Relaxed structures: CdSe/Zn0.1875Cd0.8125Se on Zn0.125Cd0.875Se(001)

Each layer is strained to the substrate's lattice, and an alloy is one quasirandom cell.

A superlattice of the two layers (Cd44Se48Zn4), relaxed in r2SCAN:
96
Lattice="8.5659 0 0 0 8.5659 0 0 0 36.5399" pbc="T T T"
Cd 4.283 0 0.834
Cd 0 4.283 0.84
Cd 4.283 4.283 0.789
Cd 0 0 0.855
Se 2.148 0 2.386
Se 6.418 0 2.386
Se 2.156 4.283 2.364
Se 6.41 4.283 2.364
Cd 2.146 2.147 3.922
Cd 6.42 2.147 3.922
Cd 2.146 6.419 3.922
Cd 6.42 6.419 3.922
Se 0 2.143 5.463
Se 4.283 2.142 5.472
Se 0 6.423 5.463
Se 4.283 6.424 5.472
Cd 0 0 7.011
Cd 4.283 0 7.017
Cd 0 4.283 7.011
Cd 4.283 4.283 7.017
Se 2.141 0 8.562
Se 6.425 0 8.562
Se 2.14 4.283 8.557
Se 6.426 4.283 8.557
Cd 2.144 2.145 10.107
Cd 6.422 2.145 10.107
Cd 2.144 6.421 10.107
Cd 6.422 6.421 10.107
Se 0 2.149 11.648
Se 0 6.417 11.648
Se 4.283 2.157 11.659
Se 4.283 6.409 11.66
Cd 0 0 13.182
Cd 4.283 0 13.184
Cd 0 4.283 13.206
Cd 4.283 4.283 13.237
Se 2.141 0 14.724
Se 6.425 0 14.724
Se 2.125 4.283 14.778
Se 6.44 4.283 14.778
Cd 2.116 2.118 16.299
Cd 6.45 2.118 16.299
Cd 2.116 6.448 16.299
Cd 6.45 6.448 16.3
Se 4.283 2.14 17.808
Se 4.283 6.426 17.808
Se 0 2.016 17.885
Se 0 6.55 17.885
Zn 0 0 19.318
Cd 0 4.283 19.27
Cd 4.283 4.283 19.344
Cd 4.283 0 19.351
Se 2.007 0 20.742
Se 6.559 0 20.742
Se 2.112 4.283 20.842
Se 6.454 4.283 20.842
Cd 2.055 2.114 22.34
Cd 6.511 2.114 22.34
Cd 2.055 6.452 22.34
Cd 6.511 6.452 22.34
Se 4.283 2.133 23.759
Se 4.283 6.432 23.759
Se 0 2.14 24.011
Se 0 6.426 24.011
Zn 0 0 25.299
Cd 4.283 0 25.292
Zn 0 4.283 25.308
Cd 4.283 4.283 25.293
Se 2.027 0 26.679
Se 6.539 0 26.679
Se 2.022 4.283 26.709
Se 6.544 4.283 26.709
Cd 2.069 2.125 28.242
Cd 6.497 2.125 28.242
Cd 2.069 6.441 28.242
Cd 6.497 6.441 28.242
Se 4.283 2.141 29.683
Se 4.283 6.425 29.683
Se 0 2.028 29.886
Se 0 6.537 29.886
Cd 4.283 0 31.234
Cd 4.283 4.283 31.226
Zn 0 0 31.287
Cd 0 4.283 31.28
Se 2.042 0 32.672
Se 6.524 0 32.672
Se 2.159 4.283 32.786
Se 6.407 4.283 32.786
Cd 2.124 2.107 34.274
Cd 6.442 2.107 34.274
Cd 2.124 6.459 34.274
Cd 6.442 6.459 34.274
Se 0 2.135 35.84
Se 4.283 2.119 35.801
Se 0 6.431 35.84
Se 4.283 6.447 35.801
